Relaxed structures from a DFT study of interstitial H in amorphous Ga-Zn oxide (Ga:Zn = 1:1)

They can include metastable forms and reference structures, such as a clean host or a free molecule. Learned potentials proposed many of the starting structures, and made any amorphous part.

A periodic cell (Ga36HO90Zn36, charge -1), relaxed in r2SCAN:
163
Lattice="12.613 0 0 0 12.613 0 0 0 12.613" pbc="T T T"
O 11.989 10.594 0
O 10.444 0.638 0.138
O 4.65 8.745 0.062
O 2.589 10.408 0.202
Zn 6.059 7.031 0.438
O 0.079 7.437 0.493
O 8.517 11.027 0.57
O 6.328 1.234 0.808
Zn 6.725 3.136 0.852
O 0.829 3.14 1.086
Zn 9.031 5.23 1.133
O 7.108 8.626 1.072
O 3.832 0.107 1.228
O 8.516 3.436 1.248
Zn 3.936 2.115 1.294
O 11.099 5.11 1.28
Zn 0.151 1.348 1.417
Zn 9.463 1.828 1.369
Zn 9.121 8.467 1.489
Ga 3.478 9.24 1.489
Ga 4.305 5.31 1.748
Ga 11.992 10.997 1.783
O 0.774 12.224 1.784
Ga 5.569 12.543 1.94
O 5.173 3.641 1.959
Ga 0.45 7.885 2.235
H 10.605 7.942 2.178
O 5.55 6.539 2.313
O 11.219 2.072 2.389
O 8.521 6.556 2.43
O 2.308 8.149 2.436
Ga 8.733 11.478 2.362
O 2.687 5.18 2.463
Ga 1.819 3.628 2.557
Ga 11.455 3.876 2.594
Zn 2.494 12.217 2.557
O 10.625 11.673 2.746
O 8.711 0.727 2.845
O 12.517 9.574 2.837
O 6.801 11.508 2.777
O 2.742 2.061 2.881
Zn 6.609 9.545 2.866
O 4.63 9.717 2.858
O 8.703 9.698 3.071
Zn 10.42 6.626 3.326
Ga 6.993 6.749 3.438
O 12.441 6.711 3.526
O 5.231 0.96 3.568
Zn 10.563 0.743 3.7
O 0.384 3.934 3.682
Zn 5.869 3.724 3.759
O 10.25 4.491 3.885
Zn 7.17 0.851 4.02
O 2.834 11.311 4.177
Ga 3.796 1.775 4.437
Zn 2.421 7.74 4.351
O 6.919 8.304 4.462
Zn 8.5 4.16 4.601
O 6.835 5.304 4.566
Ga 12.282 10.038 4.636
Ga 4.201 10.203 4.609
Ga 0.561 5.499 4.702
O 7.273 2.694 4.759
Ga 8.932 8.985 4.764
O 9.576 7.248 4.986
O 4.456 3.416 5.091
O 12.604 11.8 5.09
O 2.198 6.048 5.229
O 10.583 9.872 5.257
O 0.852 8.835 5.38
O 10.428 1.653 5.455
O 2.589 1.203 5.602
Zn 10.868 3.565 5.625
Zn 1.826 12.108 5.646
O 3.547 8.751 5.682
O 7.695 12.606 5.731
O 5.557 10.646 5.754
Zn 3.307 4.722 6.054
O 12.216 4.835 6.136
Zn 6.038 2.713 6.325
Zn 11.827 0.313 6.427
Zn 6.396 5.708 6.415
Zn 6.552 8.963 6.396
O 8.354 9.688 6.446
Ga 9.038 0.935 6.51
O 9.275 4.556 6.498
Ga 9.325 6.427 6.588
Ga 1.979 9.287 6.707
Ga 6.166 12.114 6.657
O 5.251 1.102 6.89
Ga 9.957 10.443 6.9
O 7.659 6.963 7.139
O 4.563 5.831 7.235
O 2.079 10.992 7.303
O 10.131 12.226 7.299
O 0.371 1.31 7.449
Zn 2.254 1.782 7.395
O 2.46 3.7 7.445
O 6.541 4.095 7.543
Zn 4.086 7.674 7.567
O 10.786 6.763 7.747
Ga 11.969 5.335 7.859
O 8.58 1.798 8.033
Zn 8.408 3.727 8.106
O 2.286 8.226 8.171
O 5.667 8.642 8.152
O 11.034 9.82 8.239
O 6.018 11.921 8.52
O 11.242 3.889 8.73
Ga 5.091 4.704 8.724
O 3.071 0.584 8.763
Ga 4.891 0.89 8.77
O 0.849 5.815 8.83
Zn 12.324 2.206 8.931
Zn 7.122 7.473 8.971
Ga 10.743 8.164 8.964
Ga 2.008 4.325 9.066
Ga 2.366 11.536 9.066
O 4.807 2.844 9.17
Zn 5.57 10.232 9.343
Zn 9.23 0.576 9.375
Ga 1.205 7.524 9.5
O 9.024 7.883 9.647
Zn 11.644 11.257 9.576
O 6.236 5.84 9.72
O 11.165 0.777 9.789
O 3.493 5.021 9.924
O 1.219 2.973 10.01
O 8.728 4.26 9.987
O 12.216 8.214 10.094
O 0.884 11.282 10.118
O 3.731 10.698 10.165
Ga 10.53 4.226 10.418
O 9.853 11.097 10.402
O 6.833 9.462 10.692
O 5.01 0.821 10.818
Zn 8.778 9.53 10.781
Ga 7.212 4.827 10.902
O 2.393 7.534 10.9
O 8.159 0.472 11.029
Ga 4.629 2.708 10.985
O 10.96 5.855 11.179
Zn 3.23 9.181 11.299
Zn 9.319 6.889 11.396
Ga 11.543 1.379 11.479
Ga 2.948 5.874 11.514
O 11.379 3.172 11.608
O 6.197 3.477 11.606
Ga 6.541 0.384 11.791
Ga 1.381 3.015 11.881
O 1.3 5.036 11.903
O 0.672 1.073 12.028
Zn 11.733 8.777 12.018
Zn 3.902 11.794 12.002
Ga 9.41 11.97 11.961
Zn 0.99 11.598 12.096
O 3.274 2.825 12.198
O 7.766 5.999 12.234
O 9.783 8.554 12.228
Ga 6.338 9.716 12.444
Ga 12.261 5.703 12.543
O 5.773 11.442 12.55
O 4.393 5.875 12.605

A periodic cell (Ga36HO90Zn36, charge -1), relaxed in HSE06:
163
Lattice="12.613 0 0 0 12.613 0 0 0 12.613" pbc="T T T"
O 11.993 10.579 0.024
O 10.44 0.646 0.129
O 4.633 8.747 0.064
O 2.587 10.412 0.22
Zn 6.077 7.015 0.442
O 0.077 7.428 0.502
O 8.529 11.031 0.574
O 6.319 1.229 0.798
Zn 6.721 3.13 0.84
O 0.844 3.135 1.078
Zn 9.033 5.221 1.141
O 7.093 8.631 1.062
O 3.845 0.1 1.242
O 8.507 3.433 1.248
Zn 3.933 2.114 1.296
O 11.105 5.101 1.281
Zn 0.151 1.352 1.415
Zn 9.462 1.83 1.37
Zn 9.111 8.472 1.487
Ga 3.475 9.229 1.497
Ga 4.312 5.307 1.735
Ga 11.992 10.997 1.8
O 0.763 12.229 1.802
O 5.178 3.644 1.956
Ga 5.574 12.564 1.956
Ga 0.441 7.888 2.239
H 10.622 7.948 2.176
O 5.564 6.521 2.307
O 11.219 2.08 2.385
O 2.695 5.181 2.439
O 8.52 6.559 2.427
O 2.295 8.156 2.441
Ga 8.731 11.478 2.36
Ga 1.818 3.642 2.547
Zn 2.491 12.185 2.543
Ga 11.451 3.878 2.6
O 10.62 11.676 2.746
O 8.704 0.722 2.841
O 12.517 9.575 2.849
O 6.795 11.509 2.767
O 2.747 2.087 2.881
Zn 6.607 9.548 2.859
O 4.623 9.697 2.865
O 8.702 9.703 3.071
Zn 10.421 6.633 3.332
Ga 6.997 6.751 3.438
O 12.443 6.714 3.533
O 5.235 0.977 3.57
Zn 10.552 0.753 3.688
O 0.385 3.944 3.669
Zn 5.859 3.733 3.764
O 10.247 4.482 3.886
Zn 7.178 0.862 4.033
O 2.849 11.306 4.172
Ga 3.79 1.785 4.429
Zn 2.413 7.74 4.361
O 6.92 8.305 4.452
Zn 8.492 4.171 4.613
O 6.832 5.314 4.566
Ga 12.29 10.028 4.647
Ga 4.204 10.196 4.611
Ga 0.558 5.498 4.699
O 7.265 2.705 4.756
Ga 8.936 8.985 4.755
O 9.571 7.25 4.986
O 4.449 3.417 5.092
O 0.007 11.78 5.108
O 2.199 6.033 5.209
O 10.592 9.855 5.256
O 0.857 8.832 5.396
O 10.424 1.65 5.453
O 2.604 1.191 5.6
Zn 10.866 3.57 5.625
Zn 1.846 12.094 5.644
O 7.686 0.009 5.749
O 3.547 8.753 5.685
O 5.553 10.658 5.752
Zn 3.303 4.724 6.067
O 12.219 4.838 6.133
Zn 6.028 2.716 6.32
Zn 11.835 0.321 6.412
Zn 6.403 5.705 6.423
Zn 6.558 8.986 6.389
O 8.363 9.694 6.428
Ga 9.05 0.921 6.517
O 9.278 4.564 6.498
Ga 9.331 6.432 6.587
Ga 1.987 9.284 6.716
Ga 6.157 12.121 6.663
O 5.255 1.106 6.906
Ga 9.965 10.438 6.887
O 7.67 6.959 7.14
O 4.568 5.828 7.242
O 2.09 10.982 7.312
O 10.146 12.215 7.275
O 0.362 1.328 7.444
Zn 2.245 1.784 7.384
O 2.455 3.703 7.455
O 6.539 4.091 7.545
Zn 4.086 7.67 7.575
O 10.791 6.766 7.742
Ga 11.973 5.339 7.853
O 8.598 1.8 8.027
Zn 8.405 3.728 8.103
O 5.67 8.643 8.141
O 2.282 8.214 8.17
O 11.02 9.817 8.238
O 6.003 11.918 8.518
O 11.248 3.902 8.729
Ga 5.093 4.704 8.727
O 3.068 0.581 8.762
Ga 4.881 0.89 8.774
O 0.849 5.812 8.827
Zn 12.322 2.211 8.933
Zn 7.122 7.472 8.962
Ga 10.746 8.163 8.959
Ga 2.009 4.326 9.074
Ga 2.364 11.538 9.07
O 4.801 2.852 9.173
Zn 5.563 10.229 9.342
Zn 9.22 0.623 9.404
Ga 1.202 7.517 9.498
O 9.032 7.885 9.643
Zn 11.63 11.265 9.562
O 6.245 5.833 9.717
O 11.157 0.786 9.795
O 3.489 5.03 9.924
O 1.215 2.981 10.018
O 8.735 4.257 9.986
O 12.215 8.21 10.085
O 0.875 11.289 10.11
O 3.719 10.693 10.17
Ga 10.536 4.231 10.413
O 9.857 11.09 10.421
O 6.828 9.454 10.69
O 5.026 0.831 10.806
Zn 8.776 9.526 10.787
Ga 7.221 4.825 10.896
O 2.385 7.532 10.898
O 8.156 0.467 11.04
Ga 4.64 2.706 10.983
O 10.966 5.849 11.187
Zn 3.208 9.182 11.311
Zn 9.327 6.887 11.383
Ga 11.543 1.385 11.482
Ga 2.946 5.877 11.513
O 11.37 3.171 11.597
O 6.2 3.484 11.598
Ga 6.537 0.375 11.79
Ga 1.393 3.012 11.881
O 1.305 5.036 11.909
O 0.665 1.07 12.029
Zn 11.726 8.766 12.027
Zn 3.907 11.775 12.021
Ga 9.414 11.97 11.966
Zn 0.964 11.591 12.088
O 3.282 2.812 12.19
O 7.778 5.99 12.226
O 9.778 8.544 12.23
Ga 6.313 9.703 12.431
Ga 12.264 5.698 12.547
O 5.778 11.434 12.527
O 4.391 5.88 12.6

A periodic cell (Ga36HO90Zn36, charge +1), relaxed in r2SCAN:
163
Lattice="12.613 0 0 0 12.613 0 0 0 12.613" pbc="T T T"
O 4.582 8.791 0.022
O 12.038 10.62 0.001
O 10.414 0.647 0.14
O 2.701 10.647 0.084
Zn 6.067 7.025 0.37
O 12.604 7.453 0.51
O 8.505 10.978 0.574
O 5.99 1.291 0.89
Zn 6.701 3.155 0.873
O 7.002 8.665 1.035
H 3.312 11.844 0.996
O 0.838 3.138 1.125
Zn 9.072 5.255 1.094
O 8.489 3.477 1.233
Zn 4.015 2.111 1.287
O 11.113 5.119 1.291
Zn 8.967 8.658 1.315
Zn 0.134 1.337 1.407
Zn 9.469 1.881 1.356
Ga 3.47 9.34 1.45
O 3.692 12.559 1.574
Ga 4.358 5.351 1.764
Ga 11.991 11.032 1.783
O 0.769 12.246 1.893
O 5.186 3.682 1.999
Ga 5.513 12.454 2.064
Ga 0.461 7.898 2.218
O 5.719 6.499 2.268
O 8.775 6.746 2.347
O 11.212 2.071 2.375
O 2.722 5.221 2.449
O 2.294 8.24 2.382
Ga 8.749 11.478 2.364
Ga 1.881 3.647 2.559
Ga 11.531 3.854 2.559
O 10.612 11.709 2.739
O 8.677 0.748 2.785
O 12.327 9.507 2.789
O 4.604 9.795 2.836
O 6.84 11.454 2.778
O 2.824 2.076 2.895
Zn 6.578 9.523 2.872
O 8.824 9.646 2.997
Zn 2.262 12.563 3.01
Ga 7.173 6.77 3.373
Zn 10.431 6.403 3.458
O 12.372 6.713 3.473
Zn 10.534 0.77 3.693
O 5.245 0.872 3.668
O 0.432 3.956 3.675
Zn 5.899 3.813 3.779
O 10.285 4.414 3.875
Zn 7.203 0.89 4.022
Zn 2.462 7.755 4.294
O 2.767 11.268 4.293
O 6.99 8.314 4.4
Ga 3.873 1.8 4.516
O 6.972 5.344 4.519
Zn 8.551 4.09 4.648
Ga 12.288 10.04 4.598
Ga 4.183 10.218 4.622
Ga 0.557 5.531 4.681
Ga 8.98 8.976 4.727
O 7.256 2.71 4.754
O 9.586 7.222 4.988
O 12.611 11.811 5.016
O 4.484 3.463 5.11
O 2.199 6.076 5.185
O 0.864 8.807 5.283
O 10.614 9.838 5.267
O 2.498 1.236 5.505
O 10.416 1.653 5.459
Zn 10.923 3.536 5.647
O 7.716 0.007 5.721
O 3.564 8.724 5.665
O 5.577 10.621 5.731
Zn 1.8 12.107 5.752
Zn 3.288 4.753 6.056
O 12.222 4.865 6.122
Zn 6.069 2.707 6.34
Zn 11.827 0.297 6.372
Zn 6.418 5.697 6.367
Zn 6.588 8.944 6.362
O 8.366 9.691 6.391
O 9.316 4.532 6.511
Ga 9.059 0.904 6.552
Ga 9.343 6.406 6.599
Ga 6.165 12.121 6.591
Ga 1.957 9.217 6.654
O 5.191 1.095 6.779
Ga 9.96 10.426 6.89
O 7.673 6.953 7.112
O 4.586 5.82 7.223
Zn 2.218 1.799 7.337
O 1.969 10.915 7.277
O 10.175 12.203 7.278
O 2.467 3.701 7.444
O 0.368 1.244 7.46
O 6.579 4.101 7.525
Zn 4.099 7.673 7.53
O 10.789 6.75 7.768
Ga 11.981 5.323 7.864
O 8.544 1.765 8.06
Zn 8.438 3.706 8.116
O 2.276 8.173 8.126
O 5.702 8.607 8.115
O 10.981 9.825 8.28
O 6.009 11.961 8.465
O 3.051 0.546 8.682
Ga 4.86 0.899 8.679
O 11.255 3.872 8.728
Ga 5.123 4.687 8.694
O 0.862 5.782 8.845
Zn 12.326 2.18 8.926
Zn 7.131 7.413 8.939
Ga 10.738 8.155 8.973
Ga 2.278 11.522 8.981
O 4.834 2.81 9.126
Ga 2.016 4.293 9.082
Zn 5.617 10.225 9.217
Zn 9.136 0.606 9.468
Ga 1.205 7.503 9.477
Zn 11.562 11.342 9.523
O 6.248 5.806 9.727
O 9.004 7.901 9.658
O 11.108 0.815 9.795
O 1.224 2.941 10.022
O 8.739 4.219 10.005
O 3.525 4.91 9.987
O 3.694 10.586 9.956
O 12.222 8.197 10.09
O 0.824 11.318 10.067
Ga 10.546 4.212 10.42
O 9.742 11.197 10.385
O 6.799 9.566 10.689
Zn 8.752 9.567 10.739
O 4.929 0.811 10.795
Ga 4.555 2.763 10.938
Ga 7.218 4.781 10.912
O 2.387 7.513 10.887
O 8.065 0.571 11.164
O 10.95 5.851 11.176
Zn 3.235 9.162 11.224
Zn 9.319 6.894 11.377
Ga 11.518 1.385 11.486
Ga 2.951 5.862 11.525
Zn 4.005 11.77 11.493
O 11.411 3.185 11.632
O 6.17 3.429 11.601
Ga 6.43 0.486 11.876
Ga 1.355 3.015 11.9
O 1.299 5.037 11.921
O 0.645 1.068 12.047
Zn 11.77 8.824 11.973
Zn 0.987 11.646 12.024
Ga 9.33 12.011 11.988
O 3.253 2.772 12.216
O 7.77 5.994 12.225
O 9.809 8.564 12.222
Ga 6.256 9.784 12.42
Ga 12.253 5.71 12.531
O 4.403 5.904 12.611
O 5.659 11.508 12.596

A periodic cell (Ga36HO90Zn36, charge +1), relaxed in HSE06:
163
Lattice="12.613 0 0 0 12.613 0 0 0 12.613" pbc="T T T"
O 4.555 8.796 0.025
O 12.052 10.604 0.023
O 10.416 0.655 0.132
O 2.702 10.658 0.095
Zn 6.098 6.994 0.375
O 12.599 7.443 0.521
O 8.525 10.981 0.581
O 5.992 1.28 0.879
Zn 6.702 3.146 0.862
O 6.984 8.665 1.021
H 3.335 11.842 1.002
O 0.857 3.13 1.112
Zn 9.078 5.243 1.102
O 8.484 3.47 1.243
Zn 4.019 2.115 1.29
O 11.12 5.106 1.291
Zn 8.947 8.664 1.31
Zn 0.128 1.344 1.397
Zn 9.469 1.879 1.361
Ga 3.463 9.34 1.459
O 3.706 12.553 1.582
Ga 4.364 5.346 1.748
Ga 11.996 11.032 1.798
O 0.755 12.259 1.911
O 5.194 3.682 1.992
Ga 5.521 12.474 2.078
Ga 0.456 7.901 2.221
O 5.732 6.477 2.263
O 11.213 2.078 2.375
O 2.736 5.209 2.435
O 8.771 6.74 2.35
O 2.283 8.247 2.387
Ga 8.75 11.476 2.364
Ga 1.879 3.651 2.549
Ga 11.523 3.856 2.569
O 10.611 11.707 2.739
O 8.674 0.739 2.789
O 12.334 9.509 2.801
O 4.595 9.777 2.846
O 6.835 11.455 2.767
O 2.823 2.083 2.891
Zn 6.572 9.526 2.862
O 8.819 9.648 2.998
Zn 2.264 12.555 3.001
Ga 7.174 6.769 3.376
Zn 10.426 6.401 3.469
O 12.369 6.717 3.475
Zn 10.529 0.774 3.685
O 5.249 0.893 3.666
O 0.433 3.965 3.66
Zn 5.891 3.822 3.781
O 10.281 4.412 3.88
Zn 7.212 0.901 4.037
Zn 2.457 7.758 4.305
O 2.781 11.272 4.289
O 6.988 8.314 4.389
Ga 3.866 1.81 4.506
O 6.965 5.351 4.524
Ga 12.291 10.03 4.609
Ga 4.183 10.215 4.625
Zn 8.541 4.104 4.661
Ga 0.555 5.531 4.675
Ga 8.978 8.974 4.721
O 7.249 2.721 4.752
O 9.577 7.223 4.991
O 0.005 11.792 5.037
O 4.477 3.464 5.105
O 2.199 6.063 5.165
O 0.868 8.807 5.3
O 10.617 9.822 5.264
O 2.512 1.225 5.504
O 10.411 1.649 5.46
O 7.705 0.022 5.74
Zn 10.918 3.54 5.652
O 3.562 8.73 5.668
O 5.571 10.637 5.729
Zn 1.811 12.095 5.75
Zn 3.286 4.757 6.066
O 12.224 4.87 6.117
Zn 6.056 2.713 6.331
Zn 11.829 0.305 6.366
Zn 6.423 5.695 6.381
Zn 6.589 8.969 6.353
O 8.371 9.695 6.376
O 9.316 4.538 6.513
Ga 9.067 0.894 6.559
Ga 9.345 6.41 6.602
Ga 6.155 12.13 6.598
Ga 1.963 9.217 6.663
O 5.193 1.101 6.794
Ga 9.965 10.42 6.877
O 7.681 6.947 7.116
O 4.588 5.819 7.229
Zn 2.21 1.805 7.326
O 1.983 10.911 7.284
O 10.182 12.192 7.259
O 0.36 1.267 7.449
O 2.463 3.707 7.451
O 6.57 4.095 7.532
Zn 4.096 7.668 7.54
O 10.792 6.754 7.763
Ga 11.985 5.33 7.854
O 8.561 1.763 8.059
Zn 8.43 3.702 8.114
O 2.271 8.166 8.126
O 5.703 8.609 8.102
O 10.969 9.823 8.275
O 5.99 11.96 8.464
O 3.046 0.547 8.686
Ga 4.849 0.902 8.678
O 11.264 3.886 8.725
Ga 5.118 4.69 8.702
O 0.86 5.784 8.839
Zn 12.325 2.186 8.928
Zn 7.129 7.416 8.932
Ga 10.739 8.157 8.967
Ga 2.276 11.525 8.982
O 4.825 2.814 9.136
Ga 2.017 4.299 9.086
Zn 5.607 10.22 9.213
Zn 9.132 0.635 9.491
Ga 1.199 7.499 9.476
Zn 11.554 11.343 9.514
O 6.256 5.799 9.725
O 9.011 7.904 9.655
O 11.104 0.82 9.799
O 1.222 2.954 10.027
O 8.748 4.221 10
O 3.518 4.938 9.973
O 3.683 10.586 9.96
O 12.219 8.197 10.081
O 0.82 11.323 10.061
Ga 10.554 4.22 10.411
O 9.747 11.191 10.4
O 6.791 9.555 10.686
Zn 8.747 9.564 10.746
O 4.944 0.808 10.792
Ga 4.579 2.744 10.945
Ga 7.23 4.779 10.903
O 2.375 7.516 10.886
O 8.068 0.563 11.177
O 10.957 5.845 11.185
Zn 3.203 9.172 11.239
Zn 9.331 6.895 11.364
Ga 11.519 1.392 11.484
Ga 2.953 5.87 11.519
Zn 4.009 11.767 11.49
O 11.402 3.185 11.617
O 6.182 3.433 11.593
Ga 6.434 0.462 11.876
Ga 1.374 3.013 11.896
O 1.308 5.038 11.928
O 0.64 1.067 12.042
Zn 11.764 8.813 11.982
Zn 0.972 11.643 12.018
Ga 9.342 12.009 11.994
O 3.268 2.761 12.206
O 7.787 5.982 12.216
O 9.804 8.559 12.223
Ga 6.218 9.761 12.403
Ga 12.26 5.702 12.536
O 4.404 5.91 12.605
O 5.661 11.494 12.575

A periodic cell (Ga36HO90Zn36, charge +1), relaxed in r2SCAN:
163
Lattice="12.613 0 0 0 12.613 0 0 0 12.613" pbc="T T T"
O 10.271 0.676 0.115
Zn 5.775 7.341 0.141
O 8.414 11.059 0.408
O 0.049 7.418 0.547
O 4.225 8.599 0.451
O 6.041 1.325 0.842
Zn 6.807 3.135 0.826
O 6.916 8.674 0.974
O 0.79 3.108 1.128
Zn 9.091 5.148 1.074
Zn 4.034 2.089 1.195
O 11.112 5.107 1.349
O 8.533 3.387 1.447
Zn 8.893 8.404 1.353
O 3.82 12.585 1.36
Zn 0.309 1.25 1.472
Zn 9.485 1.765 1.562
Ga 4.409 5.286 1.642
Ga 12.069 10.917 1.627
O 0.817 12.121 1.897
O 5.344 3.764 1.969
O 2.697 5.29 2.124
Ga 5.534 12.589 2.077
Ga 3.997 8.242 2.207
O 8.639 6.648 2.348
Ga 0.497 7.785 2.289
Ga 8.772 11.432 2.272
O 11.304 1.927 2.421
O 5.335 6.778 2.394
Ga 1.912 3.72 2.468
Ga 11.568 3.735 2.532
O 10.635 11.594 2.481
Zn 2.538 11.817 2.521
O 6.818 11.434 2.572
O 2.966 2.268 2.792
O 2.271 8.063 2.757
O 12.407 9.458 2.751
O 8.755 9.608 2.913
O 8.758 0.589 2.956
Zn 6.628 9.574 2.961
Ga 7.029 6.79 3.347
O 4.734 9.493 3.268
Zn 10.402 6.287 3.441
O 12.334 6.671 3.543
O 0.481 3.926 3.625
Zn 10.786 0.493 3.729
O 5.305 0.886 3.708
Zn 5.913 3.728 3.786
O 10.321 4.322 3.856
Zn 7.272 0.846 4.146
O 2.821 11.169 4.236
Ga 3.838 1.832 4.398
O 6.915 5.343 4.45
O 7.048 8.277 4.451
Ga 12.227 10.079 4.512
Zn 8.553 4.078 4.58
Ga 0.529 5.438 4.689
Zn 2.218 7.798 4.67
Ga 8.955 8.955 4.682
O 7.281 2.693 4.778
O 12.434 11.933 4.803
O 9.675 7.256 4.943
Ga 4.181 10.173 4.881
O 4.498 3.45 5.112
O 10.518 9.991 5.103
O 2.17 5.981 5.189
O 2.484 1.292 5.417
O 10.426 1.574 5.448
O 0.701 8.912 5.439
Zn 1.698 12.216 5.379
Zn 10.923 3.442 5.653
O 7.766 12.545 5.838
O 3.416 8.798 5.921
O 5.604 10.613 5.913
Zn 3.358 4.776 6.063
O 12.222 4.771 6.129
Zn 6.383 5.772 6.304
Zn 11.905 0.344 6.367
Zn 6.066 2.679 6.358
O 9.331 4.592 6.418
O 8.393 9.643 6.38
Ga 9.367 6.454 6.546
Zn 6.63 8.93 6.478
Ga 9.133 0.861 6.615
O 5.218 1.078 6.84
Ga 1.785 9.387 6.823
Ga 9.97 10.418 6.814
Ga 6.211 12.127 6.754
O 7.688 6.961 7.097
O 1.742 11.165 7.063
Zn 2.183 1.906 7.2
O 0.283 1.539 7.335
O 4.58 5.924 7.253
O 10.305 12.17 7.327
O 6.556 4.175 7.431
O 2.542 3.763 7.462
Zn 4.028 7.783 7.642
O 10.822 6.746 7.715
Ga 12.006 5.32 7.841
O 8.471 1.925 7.903
Zn 8.417 3.859 7.972
O 2.153 8.245 8.192
O 5.711 8.609 8.212
O 10.986 9.763 8.162
O 2.977 0.76 8.6
O 5.999 12.01 8.616
Ga 4.801 0.929 8.73
O 11.228 3.92 8.729
Ga 5.145 4.714 8.65
Ga 2.115 11.786 8.756
O 0.871 5.781 8.856
Ga 10.768 8.142 8.925
Zn 12.292 2.186 8.963
Zn 7.135 7.407 8.951
O 4.924 2.861 9.114
Ga 2.013 4.287 9.088
Zn 11.268 11.581 9.201
Zn 5.58 10.248 9.337
O 3.539 10.652 9.41
Ga 1.184 7.494 9.546
O 9.045 7.825 9.628
O 0.526 11.724 9.648
Zn 8.931 1.607 9.693
O 6.333 5.75 9.713
O 10.852 1.122 9.87
O 1.187 2.952 10.023
O 8.752 3.889 10.014
O 3.536 4.857 10.023
O 12.193 8.185 10.108
H 3.165 10.512 10.309
Ga 10.579 4.241 10.419
O 9.813 11.086 10.403
Zn 8.823 9.504 10.628
O 6.862 9.476 10.732
O 4.75 0.914 10.826
Ga 4.494 2.874 10.903
Ga 7.26 4.689 10.893
O 2.381 7.468 10.947
O 7.988 0.697 11.083
O 10.96 5.874 11.178
Zn 9.31 6.878 11.374
Ga 2.946 5.808 11.549
Ga 11.425 1.502 11.585
O 6.185 3.373 11.588
Zn 0.735 11.727 11.575
O 11.444 3.309 11.718
Ga 6.327 0.585 11.751
O 2.438 10.82 11.803
Ga 9.27 12.107 11.779
Ga 1.297 3.03 11.898
O 1.279 5.022 11.925
O 0.552 1.086 12.041
Zn 11.716 8.745 11.975
Zn 2.741 9 11.994
Zn 3.837 12.024 12.068
O 3.218 2.892 12.22
O 7.907 5.829 12.196
O 9.767 8.517 12.283
O 5.709 11.524 12.309
O 4.534 5.848 12.487
Ga 6.827 10.128 12.467
O 12.1 10.539 12.476
Ga 12.24 5.675 12.558
